Relaxed structures from a DFT study of SiH2(NMe2)2 adsorbed on Si(100)-(2×1), with one Cl on each dimer atom

They can include metastable forms and reference structures, such as a clean host or a free molecule. Learned potentials proposed many of the starting structures, and made any amorphous part.

A slab (C4Cl8H30N2Si57), relaxed in r2SCAN+rVV10 with the first 32 atoms held:
101
Lattice="10.8715 0 0 0 10.8715 0 0 0 32" pbc="T T F"
H 0.805 0.805 5.004
H 6.24 0.804 5
H 1.913 1.913 5.004
H 7.35 1.914 5
H 3.523 3.523 5.004
H 8.958 3.522 5
H 4.63 4.63 5.004
H 10.068 4.632 5
H 0.804 6.24 5
H 6.241 6.241 5.004
H 7.348 7.348 5.004
H 1.914 7.35 5
H 3.522 8.958 5
H 8.959 8.959 5.004
H 4.632 10.068 5
H 10.066 10.066 5.004
Si 0 0 5.927
Si 5.436 0 5.927
Si 2.718 2.718 5.927
Si 8.154 2.718 5.927
Si 0 5.436 5.927
Si 5.436 5.436 5.927
Si 2.718 8.154 5.927
Si 8.154 8.154 5.927
Si 4.077 1.359 7.286
Si 9.513 1.359 7.286
Si 1.359 4.077 7.286
Si 6.795 4.077 7.286
Si 4.077 6.795 7.286
Si 9.513 6.795 7.286
Si 1.359 9.513 7.286
Si 6.795 9.513 7.286
Si 8.132 0.023 8.642
Si 5.458 2.696 8.642
Si 10.85 2.74 8.643
Si 8.176 5.414 8.643
Si 2.697 5.457 8.643
Si 0.021 8.133 8.643
Si 5.414 8.176 8.643
Si 2.739 10.85 8.643
Si 1.359 1.359 9.924
Si 4.077 4.076 9.922
Si 6.795 6.795 9.922
Si 9.512 9.514 9.921
Si 6.795 1.359 10.077
Si 9.513 4.077 10.077
Si 1.359 6.795 10.075
Si 4.077 9.513 10.077
Si 10.87 0 11.245
Si 2.719 2.718 11.246
Si 5.437 5.434 11.243
Si 8.153 8.156 11.243
Si 5.435 0.001 11.474
Si 8.154 2.718 11.474
Si 0.002 5.436 11.472
Si 2.717 8.154 11.473
Si 9.576 1.293 12.727
Si 4.013 1.425 12.727
Si 1.425 4.012 12.726
Si 6.731 4.142 12.725
Si 4.14 6.726 12.72
Si 9.45 6.864 12.72
Si 6.858 9.448 12.725
Si 1.293 9.578 12.725
Si 2.213 0.504 13.937
Si 0.503 2.215 13.938
Si 4.935 3.223 13.939
Si 3.223 4.931 13.94
Si 7.653 5.945 13.928
Si 5.937 7.645 13.929
Si 10.367 8.659 13.939
Si 8.655 10.367 13.939
Cl 2.7 0.006 15.875
Cl 0.013 2.711 15.875
Cl 5.438 2.728 15.873
Cl 2.73 5.425 15.877
Cl 8.152 5.483 15.871
Cl 5.441 8.109 15.873
Cl 10.86 8.164 15.876
Cl 8.152 10.861 15.874
H 8.072 2.933 17.201
H 5.504 10.668 17.198
C 5.224 0.027 18.233
H 4.759 1.015 18.234
C 8.32 2.703 18.245
H 6.249 4.444 18.233
H 8.77 1.708 18.262
H 7.317 9.185 18.288
H 4.464 10.166 18.543
H 9.082 3.425 18.573
N 6.371 0.005 19.116
N 7.148 2.744 19.094
C 6.563 4.061 19.213
C 6.971 9.569 19.257
H 7.273 4.786 19.636
H 6.259 8.837 19.664
H 5.687 4.028 19.861
H 7.828 9.616 19.93
Si 6.747 1.385 20.057
H 7.87 0.921 20.917
H 5.601 1.869 20.875

A slab (C4Cl8H30N2Si57), relaxed in r2SCAN+rVV10 with the first 32 atoms held:
101
Lattice="10.8715 0 0 0 10.8715 0 0 0 32" pbc="T T F"
H 0.805 0.805 5.004
H 6.24 0.804 5
H 1.913 1.913 5.004
H 7.35 1.914 5
H 3.523 3.523 5.004
H 8.958 3.522 5
H 4.63 4.63 5.004
H 10.068 4.632 5
H 0.804 6.24 5
H 6.241 6.241 5.004
H 7.348 7.348 5.004
H 1.914 7.35 5
H 3.522 8.958 5
H 8.959 8.959 5.004
H 4.632 10.068 5
H 10.066 10.066 5.004
Si 0 0 5.927
Si 5.436 0 5.927
Si 2.718 2.718 5.927
Si 8.154 2.718 5.927
Si 0 5.436 5.927
Si 5.436 5.436 5.927
Si 2.718 8.154 5.927
Si 8.154 8.154 5.927
Si 4.077 1.359 7.286
Si 9.513 1.359 7.286
Si 1.359 4.077 7.286
Si 6.795 4.077 7.286
Si 4.077 6.795 7.286
Si 9.513 6.795 7.286
Si 1.359 9.513 7.286
Si 6.795 9.513 7.286
Si 8.132 0.022 8.644
Si 5.458 2.697 8.643
Si 10.85 2.74 8.643
Si 8.175 5.415 8.642
Si 2.697 5.458 8.643
Si 0.022 8.132 8.643
Si 5.415 8.175 8.643
Si 2.741 10.848 8.641
Si 1.361 1.357 9.918
Si 4.078 4.077 9.923
Si 6.795 6.795 9.924
Si 9.512 9.512 9.924
Si 6.795 1.36 10.077
Si 9.512 4.078 10.076
Si 1.359 6.795 10.077
Si 4.077 9.512 10.077
Si 0.004 -0.001 11.241
Si 2.719 2.715 11.241
Si 5.437 5.436 11.248
Si 8.154 8.153 11.248
Si 5.436 0 11.474
Si 8.153 2.72 11.473
Si 10.87 5.436 11.473
Si 2.718 8.154 11.474
Si 9.582 1.296 12.716
Si 4.012 1.424 12.726
Si 1.423 4.008 12.716
Si 6.73 4.143 12.73
Si 4.141 6.73 12.727
Si 9.447 6.859 12.73
Si 6.86 9.449 12.727
Si 1.294 9.578 12.726
Si 2.214 0.504 13.938
Si 0.503 2.215 13.936
Si 4.931 3.222 13.939
Si 3.217 4.928 13.929
Si 7.648 5.942 13.944
Si 5.937 7.652 13.941
Si 10.368 8.659 13.939
Si 8.662 10.373 13.929
Cl 2.713 0.006 15.873
Cl 8.181 0.018 15.862
Cl 0.003 2.715 15.869
Cl 5.416 2.734 15.88
Cl 2.7 5.408 15.861
Cl 8.132 5.458 15.886
Cl 5.443 8.148 15.879
Cl 10.855 8.175 15.881
H 2.84 8.01 17.28
H 5.579 10.75 17.284
H 4.651 6.239 18.061
H 7.349 8.938 18.064
C 2.576 8.04 18.347
C 5.547 0.14 18.351
H 6.283 0.939 18.514
H 1.777 7.303 18.506
H 4.557 0.548 18.567
H 2.167 9.029 18.563
C 4.231 6.42 19.06
C 7.166 9.355 19.064
H 3.441 5.675 19.224
N 3.703 7.761 19.21
N 5.825 9.883 19.213
H 7.91 10.145 19.231
H 5.017 6.24 19.796
H 7.344 8.567 19.797
Si 4.582 9.003 20.009
H 3.563 10.02 20.369
H 5.259 8.324 21.14

A slab (C4Cl8H30N2Si57), relaxed in r2SCAN+rVV10 with the first 32 atoms held:
101
Lattice="10.8715 0 0 0 10.8715 0 0 0 32" pbc="T T F"
H 0.805 0.805 5.004
H 6.24 0.804 5
H 1.913 1.913 5.004
H 7.35 1.914 5
H 3.523 3.523 5.004
H 8.958 3.522 5
H 4.63 4.63 5.004
H 10.068 4.632 5
H 0.804 6.24 5
H 6.241 6.241 5.004
H 7.348 7.348 5.004
H 1.914 7.35 5
H 3.522 8.958 5
H 8.959 8.959 5.004
H 4.632 10.068 5
H 10.066 10.066 5.004
Si 0 0 5.927
Si 5.436 0 5.927
Si 2.718 2.718 5.927
Si 8.154 2.718 5.927
Si 0 5.436 5.927
Si 5.436 5.436 5.927
Si 2.718 8.154 5.927
Si 8.154 8.154 5.927
Si 4.077 1.359 7.286
Si 9.513 1.359 7.286
Si 1.359 4.077 7.286
Si 6.795 4.077 7.286
Si 4.077 6.795 7.286
Si 9.513 6.795 7.286
Si 1.359 9.513 7.286
Si 6.795 9.513 7.286
Si 8.133 0.022 8.642
Si 5.458 2.696 8.643
Si 10.85 2.74 8.643
Si 8.175 5.415 8.642
Si 2.697 5.457 8.642
Si 0.023 8.132 8.643
Si 5.414 8.176 8.642
Si 2.74 10.85 8.643
Si 1.359 1.359 9.922
Si 4.076 4.077 9.922
Si 6.794 6.795 9.921
Si 9.514 9.514 9.922
Si 6.795 1.358 10.077
Si 9.512 4.077 10.076
Si 1.362 6.795 10.077
Si 4.077 9.514 10.077
Si 0 0.002 11.245
Si 2.719 2.717 11.244
Si 5.434 5.438 11.244
Si 8.154 8.154 11.241
Si 5.435 0 11.475
Si 8.154 2.716 11.472
Si 0.003 5.435 11.47
Si 2.72 8.155 11.475
Si 9.579 1.297 12.727
Si 4.012 1.426 12.727
Si 1.425 4.011 12.722
Si 6.726 4.139 12.719
Si 4.145 6.732 12.729
Si 9.451 6.86 12.717
Si 6.861 9.447 12.724
Si 1.294 9.579 12.725
Si 2.214 0.505 13.938
Si 0.505 2.218 13.942
Si 4.928 3.227 13.94
Si 3.216 4.937 13.937
Si 7.658 5.93 13.925
Si 5.953 7.643 13.936
Si 10.365 8.658 13.931
Si 8.658 10.369 13.935
Cl 2.714 0 15.873
Cl 0.018 2.721 15.877
Cl 5.421 2.737 15.879
Cl 2.693 5.445 15.861
Cl 8.165 5.41 15.852
Cl 5.495 8.126 15.887
Cl 10.841 8.162 15.87
Cl 8.168 10.86 15.875
H 3.025 8.082 17.308
H 0.107 5.672 17.814
H 9.008 6.943 18.145
H 1.64 8.749 18.188
C 2.566 8.185 18.3
H 4.12 5.954 18.378
H 8.957 8.64 18.638
N 2.303 6.902 18.917
H 3.252 8.776 18.922
Si 0.724 6.247 19.047
C 9.165 7.619 18.985
C 3.505 6.173 19.261
N 10.523 7.51 19.473
H 3.252 5.226 19.738
H 8.428 7.377 19.763
H 0.896 5.132 20.026
H 4.125 6.754 19.957
H 10.655 9.453 20.27
C 10.812 8.409 20.571
H 0.98 8.302 20.884
H 10.168 8.215 21.44

A slab (C4Cl8H30N2Si57), relaxed in r2SCAN+rVV10 with the first 32 atoms held:
101
Lattice="10.8715 0 0 0 10.8715 0 0 0 32" pbc="T T F"
H 0.805 0.805 5.004
H 6.24 0.804 5
H 1.913 1.913 5.004
H 7.35 1.914 5
H 3.523 3.523 5.004
H 8.958 3.522 5
H 4.63 4.63 5.004
H 10.068 4.632 5
H 0.804 6.24 5
H 6.241 6.241 5.004
H 7.348 7.348 5.004
H 1.914 7.35 5
H 3.522 8.958 5
H 8.959 8.959 5.004
H 4.632 10.068 5
H 10.066 10.066 5.004
Si 0 0 5.927
Si 5.436 0 5.927
Si 2.718 2.718 5.927
Si 8.154 2.718 5.927
Si 0 5.436 5.927
Si 5.436 5.436 5.927
Si 2.718 8.154 5.927
Si 8.154 8.154 5.927
Si 4.077 1.359 7.286
Si 9.513 1.359 7.286
Si 1.359 4.077 7.286
Si 6.795 4.077 7.286
Si 4.077 6.795 7.286
Si 9.513 6.795 7.286
Si 1.359 9.513 7.286
Si 6.795 9.513 7.286
Si 8.132 0.021 8.643
Si 5.458 2.696 8.642
Si 10.851 2.74 8.643
Si 8.176 5.415 8.643
Si 2.697 5.458 8.643
Si 0.022 8.132 8.642
Si 5.415 8.176 8.643
Si 2.74 10.85 8.643
Si 1.36 1.359 9.923
Si 4.078 4.076 9.921
Si 6.797 6.796 9.924
Si 9.514 9.511 9.921
Si 6.794 1.359 10.077
Si 9.514 4.078 10.077
Si 1.36 6.796 10.077
Si 4.078 9.513 10.078
Si 2.72 2.718 11.245
Si 5.437 5.435 11.242
Si 8.156 8.155 11.247
Si 0.002 10.869 11.242
Si 5.436 0.001 11.476
Si 8.154 2.717 11.471
Si 0.002 5.438 11.473
Si 2.719 8.155 11.475
Si 9.578 1.291 12.718
Si 4.011 1.426 12.728
Si 1.427 4.014 12.724
Si 6.731 4.142 12.723
Si 4.143 6.728 12.722
Si 9.451 6.861 12.727
Si 6.862 9.448 12.727
Si 1.295 9.581 12.727
Si 2.211 0.509 13.943
Si 0.496 2.22 13.931
Si 4.935 3.223 13.938
Si 3.223 4.934 13.94
Si 7.653 5.938 13.936
Si 5.943 7.646 13.931
Si 10.372 8.659 13.941
Si 8.661 10.369 13.939
Cl 10.825 2.74 15.848
Cl 2.714 0.009 15.878
Cl 5.446 2.719 15.868
Cl 2.727 5.439 15.874
Cl 8.14 5.452 15.876
Cl 5.445 8.131 15.868
Cl 0.001 8.172 15.879
Cl 8.172 10.866 15.877
H 2.59 2.608 17.339
H 5.349 10.784 17.283
H 3.554 9.008 18.029
H 0.839 0.797 18.111
C 5.625 10.799 18.348
C 2.636 2.864 18.406
H 6.431 10.066 18.485
H 6.027 0.917 18.576
H 3.629 3.27 18.61
H 1.901 3.661 18.581
C 3.982 9.16 19.031
C 1.028 1.199 19.116
H 4.774 8.412 19.165
N 4.509 10.496 19.217
N 2.369 1.729 19.262
H 0.283 1.984 19.3
H 0.857 0.4 19.839
H 3.201 8.956 19.765
Si 3.622 0.847 20.039
H 4.636 1.863 20.413
H 2.955 0.143 21.161

The free adsorbate (C4H14N2Si), relaxed in r2SCAN+rVV10:
21
C4H14N2Si
Si -0.013 0.009 1.104
H -1.149 0.466 1.956
H 1.103 -0.435 1.989
C -0.157 2.704 0.399
N 0.302 1.364 0.107
C 1.321 1.316 -0.921
H -0.939 2.679 1.158
H 0.654 3.349 0.766
H -0.57 3.176 -0.502
H 2.221 1.878 -0.634
H 1.608 0.282 -1.117
H 0.948 1.746 -1.859
C -1.299 -1.331 -0.932
N -0.305 -1.362 0.121
C 0.147 -2.697 0.444
H -2.206 -1.888 -0.658
H -1.581 -0.3 -1.151
H -0.904 -1.775 -1.854
H 0.911 -2.661 1.221
H 0.581 -3.184 -0.439
H -0.672 -3.336 0.802
